Relaxed structures from a DFT study of the Σ11 (995)/(-3 -3 13)[1-10] asymmetric tilt grain boundary in fcc Ir

They can include metastable forms and reference structures, such as a clean host or a free molecule. Learned potentials proposed many of the starting structures, and made any amorphous part.

One form of the boundary (Ir108), relaxed in r2SCAN:
108
Lattice="2.7188 0 0 -1.3594 18.5896 -0.0062 1.3594 -6.3502 30.8512" pbc="T T T"
Ir 1.359 0 0
Ir 0 10.45 0.274
Ir 0 2.276 0.574
Ir 1.359 12.74 0.787
Ir 1.359 4.552 1.16
Ir 0 15.02 1.411
Ir 0 6.843 1.717
Ir 1.359 17.311 1.979
Ir 1.359 9.131 2.211
Ir 1.359 0.994 2.565
Ir 0 11.452 2.749
Ir 0 3.272 3.105
Ir 1.359 13.703 3.361
Ir 1.359 5.563 3.713
Ir 0 16.014 3.94
Ir 0 7.861 4.236
Ir 2.719 -0.302 4.55
Ir 1.359 10.138 4.605
Ir 1.359 2.009 5.098
Ir 0 12.386 5.372
Ir 0 4.282 5.664
Ir 1.359 14.74 5.85
Ir 1.359 6.632 6.241
Ir 0 16.965 6.589
Ir 2.719 0.706 7.007
Ir 1.359 10.253 7.015
Ir 1.359 2.904 7.713
Ir 1.359 12.865 7.669
Ir 0 8.274 7.996
Ir 0 5.166 8.116
Ir 1.359 15.474 8.389
Ir 0 11.076 9.115
Ir 2.719 -0.528 9.212
Ir 1.359 6.684 9.72
Ir 2.719 2.154 9.906
Ir 0 13.631 9.852
Ir 1.359 9.187 10.432
Ir 0 16.207 10.6
Ir 0 4.702 10.861
Ir 1.359 11.778 11.328
Ir 1.359 0.259 11.352
Ir 0 7.346 11.9
Ir 1.359 14.368 12.091
Ir 1.359 2.828 12.193
Ir 0 9.905 12.691
Ir 2.719 -1.633 12.836
Ir 1.359 5.404 13.161
Ir 0 12.488 13.53
Ir 2.719 0.931 13.646
Ir 1.359 8.03 14.12
Ir 0 15.062 14.312
Ir 2.719 3.501 14.48
Ir 1.359 10.596 14.938
Ir 1.359 -0.948 15.082
Ir 2.719 6.115 15.425
Ir 1.359 13.177 15.767
Ir 1.359 1.633 15.911
Ir 0 8.728 16.369
Ir 2.719 -2.833 16.537
Ir 1.359 4.199 16.729
Ir 0 11.298 17.204
Ir 2.719 -0.259 17.319
Ir 1.359 6.825 17.688
Ir 0 13.862 18.014
Ir 2.719 2.325 18.158
Ir 1.359 9.401 18.656
Ir 1.359 -2.139 18.758
Ir 2.719 4.883 18.949
Ir 1.359 0.451 19.521
Ir 1.359 11.971 19.497
Ir 2.719 7.527 19.988
Ir 2.719 -3.978 20.249
Ir 1.359 3.042 20.417
Ir 0 10.075 20.943
Ir 2.719 -1.401 20.997
Ir 1.359 5.545 21.129
Ir 0 12.758 21.638
Ir 2.719 1.153 21.734
Ir 1.359 -3.245 22.46
Ir 2.719 7.064 22.733
Ir 2.719 3.955 22.853
Ir 1.359 9.325 23.136
Ir 1.359 -0.636 23.18
Ir 1.359 1.976 23.834
Ir 0 11.523 23.842
Ir 2.719 -4.736 24.26
Ir 1.359 5.597 24.608
Ir 1.359 -2.511 24.999
Ir 2.719 7.947 25.185
Ir 2.719 -0.157 25.477
Ir 1.359 10.221 25.751
Ir 1.359 2.091 26.244
Ir 0 12.531 26.299
Ir 2.719 4.368 26.613
Ir 2.719 -3.784 26.909
Ir 1.359 6.666 27.136
Ir 1.359 -1.474 27.488
Ir 2.719 8.957 27.744
Ir 2.719 0.777 28.1
Ir 1.359 11.235 28.284
Ir 1.359 3.098 28.638
Ir 1.359 -5.082 28.87
Ir 2.719 5.386 29.132
Ir 2.719 -2.791 29.438
Ir 1.359 7.677 29.689
Ir 1.359 -0.511 30.062
Ir 2.719 9.953 30.275
Ir 2.719 1.779 30.575

One form of the boundary (Ir108), relaxed in r2SCAN:
108
Lattice="2.7188 0 0 -1.3594 18.5896 -0.0025 0 2.0429 30.9055" pbc="T T T"
Ir 1.359 14.507 0.196
Ir 1.359 6.38 0.375
Ir 0 16.81 0.766
Ir 0 8.648 0.987
Ir 0 0.492 1.256
Ir 1.359 10.936 1.587
Ir 1.359 2.762 1.752
Ir 0 13.226 2.167
Ir 0 5.07 2.299
Ir 1.359 15.513 2.696
Ir 1.359 7.323 2.948
Ir 0 17.806 3.302
Ir 0 9.627 3.517
Ir 0 1.504 3.806
Ir 1.359 11.926 4.125
Ir 1.359 3.769 4.16
Ir 0 14.247 4.684
Ir 0 6.006 4.993
Ir 1.359 16.525 5.256
Ir 1.359 8.36 5.432
Ir 0 18.895 5.844
Ir 0 10.572 6.088
Ir 1.359 3.999 6.576
Ir 1.359 12.896 6.613
Ir 1.359 6.588 7.308
Ir 0 15.133 7.271
Ir 0 2.001 7.595
Ir 1.359 17.381 7.698
Ir 1.359 9.294 8.052
Ir 0 11.775 8.564
Ir 0 4.734 8.711
Ir 0 18.913 9.271
Ir 0 7.32 9.457
Ir 1.359 14.181 9.455
Ir 1.359 2.825 10.01
Ir 0 9.829 10.322
Ir 1.359 16.85 10.396
Ir 1.359 5.428 10.918
Ir 0 12.432 11.083
Ir 0 0.955 11.459
Ir 1.359 7.985 11.729
Ir 0 15.012 11.766
Ir 0 3.528 12.276
Ir 1.359 10.569 12.496
Ir 0 17.589 12.699
Ir 0 6.102 13.143
Ir 1.359 13.147 13.286
Ir 1.359 1.645 13.69
Ir 0 8.675 13.95
Ir 1.359 15.711 14.084
Ir 1.359 4.211 14.543
Ir 0 11.255 14.739
Ir 1.359 18.295 14.952
Ir 1.359 6.786 15.385
Ir 0 13.842 15.521
Ir 0 2.334 15.954
Ir 1.359 9.373 16.167
Ir 0 16.417 16.363
Ir 0 4.917 16.822
Ir 1.359 11.953 16.956
Ir 0 18.983 17.216
Ir 0 7.482 17.62
Ir 1.359 14.527 17.763
Ir 1.359 3.039 18.207
Ir 0 10.059 18.409
Ir 1.359 17.1 18.63
Ir 1.359 5.616 19.14
Ir 0 12.644 19.176
Ir 1.359 19.674 19.446
Ir 1.359 8.197 19.823
Ir 0 15.201 19.987
Ir 0 3.778 20.51
Ir 1.359 10.799 20.584
Ir 0 17.804 20.895
Ir 1.359 13.308 21.449
Ir 0 6.447 21.451
Ir 1.359 1.715 21.634
Ir 1.359 15.895 22.195
Ir 1.359 8.853 22.342
Ir 0 11.334 22.854
Ir 0 3.248 23.207
Ir 1.359 18.627 23.311
Ir 1.359 5.495 23.634
Ir 0 14.04 23.598
Ir 0 7.732 24.293
Ir 0 16.629 24.329
Ir 1.359 10.056 24.818
Ir 1.359 1.733 25.061
Ir 0 12.269 25.473
Ir 0 4.103 25.649
Ir 1.359 14.622 25.912
Ir 1.359 6.381 26.222
Ir 0 16.859 26.746
Ir 0 8.702 26.78
Ir 1.359 19.124 27.1
Ir 1.359 11.002 27.389
Ir 1.359 2.822 27.604
Ir 0 13.305 27.957
Ir 0 5.115 28.21
Ir 1.359 15.558 28.607
Ir 1.359 7.402 28.739
Ir 0 17.866 29.154
Ir 0 9.693 29.318
Ir 1.359 20.136 29.65
Ir 1.359 11.98 29.919
Ir 1.359 3.818 30.14
Ir 0 14.248 30.531
Ir 0 6.121 30.709

One form of the boundary (Ir110), relaxed in r2SCAN:
110
Lattice="2.7188 0 0 -1.3594 18.5896 0.0059 -1.3594 7.8912 31.4415" pbc="T T T"
Ir -0.68 9.295 0
Ir 2.039 1.156 0.272
Ir 0.68 11.578 0.573
Ir 0.68 3.446 0.781
Ir -0.68 13.849 1.175
Ir 2.039 5.721 1.406
Ir 0.68 16.136 1.729
Ir 0.68 8.015 1.968
Ir -0.68 18.421 2.209
Ir -0.68 10.296 2.554
Ir 2.039 2.157 2.743
Ir 0.68 12.568 3.116
Ir 0.68 4.404 3.359
Ir -0.68 14.856 3.735
Ir 2.039 6.719 3.926
Ir 0.68 17.157 4.252
Ir 0.68 9.003 4.526
Ir -0.68 19.434 4.598
Ir -0.68 11.301 5.107
Ir 2.039 3.085 5.382
Ir 0.68 13.572 5.689
Ir 0.68 5.45 5.84
Ir -0.68 15.933 6.272
Ir -0.68 7.668 6.517
Ir 0.68 9.975 7.005
Ir -0.68 19.627 7.006
Ir 0.68 3.639 7.682
Ir -0.68 12.176 7.74
Ir 0.68 17.636 7.981
Ir 0.68 14.442 8.142
Ir 0.68 6.278 8.382
Ir 0.68 20.432 9.11
Ir 0.68 8.873 9.269
Ir -0.68 16.024 9.693
Ir 2.039 4.413 9.848
Ir 0.68 11.54 9.971
Ir -0.68 18.53 10.408
Ir -0.68 6.996 10.602
Ir 0.68 14.078 10.912
Ir -0.68 21.138 11.311
Ir -0.68 9.648 11.404
Ir 0.68 16.689 11.884
Ir 0.68 5.152 12.083
Ir -0.68 12.209 12.263
Ir 0.68 19.251 12.664
Ir 0.68 7.745 12.849
Ir -0.68 14.769 13.199
Ir 0.68 21.848 13.505
Ir 0.68 10.317 13.698
Ir -0.68 17.371 14.101
Ir -0.68 5.851 14.306
Ir 0.68 12.888 14.573
Ir -0.68 19.942 14.902
Ir -0.68 8.434 15.098
Ir 0.68 15.466 15.455
Ir 0.68 3.951 15.719
Ir -0.68 11.025 15.984
Ir 0.68 18.057 16.341
Ir 0.68 6.549 16.537
Ir -0.68 13.603 16.866
Ir 0.68 20.64 17.133
Ir 0.68 9.12 17.338
Ir -0.68 16.174 17.741
Ir -0.68 4.643 17.934
Ir 0.68 11.722 18.24
Ir -0.68 18.745 18.59
Ir -0.68 7.239 18.775
Ir 0.68 14.281 19.176
Ir -0.68 21.338 19.356
Ir -0.68 9.802 19.555
Ir 0.68 16.843 20.035
Ir 0.68 5.353 20.128
Ir -0.68 12.413 20.527
Ir 0.68 19.494 20.837
Ir 0.68 7.961 21.031
Ir -0.68 14.951 21.468
Ir -2.039 22.078 21.591
Ir 0.68 10.467 21.746
Ir -0.68 17.618 22.17
Ir -0.68 6.059 22.329
Ir -0.68 20.213 23.057
Ir -0.68 12.049 23.297
Ir -0.68 8.855 23.458
Ir 0.68 14.314 23.699
Ir -0.68 22.852 23.757
Ir 0.68 6.863 24.433
Ir -0.68 16.516 24.434
Ir 0.68 18.823 24.922
Ir 0.68 10.557 25.167
Ir -0.68 21.041 25.599
Ir -0.68 12.918 25.75
Ir -2.039 23.406 26.057
Ir 0.68 15.19 26.332
Ir 0.68 7.057 26.841
Ir -0.68 17.487 26.913
Ir -0.68 9.334 27.187
Ir -2.039 19.772 27.513
Ir 0.68 11.634 27.704
Ir -0.68 22.087 28.08
Ir -0.68 13.923 28.323
Ir -2.039 24.334 28.696
Ir 0.68 16.195 28.885
Ir 0.68 8.07 29.23
Ir -0.68 18.475 29.471
Ir -0.68 10.355 29.71
Ir -2.039 20.77 30.033
Ir 0.68 12.642 30.264
Ir -0.68 23.045 30.658
Ir -0.68 14.913 30.866
Ir -2.039 25.335 31.167
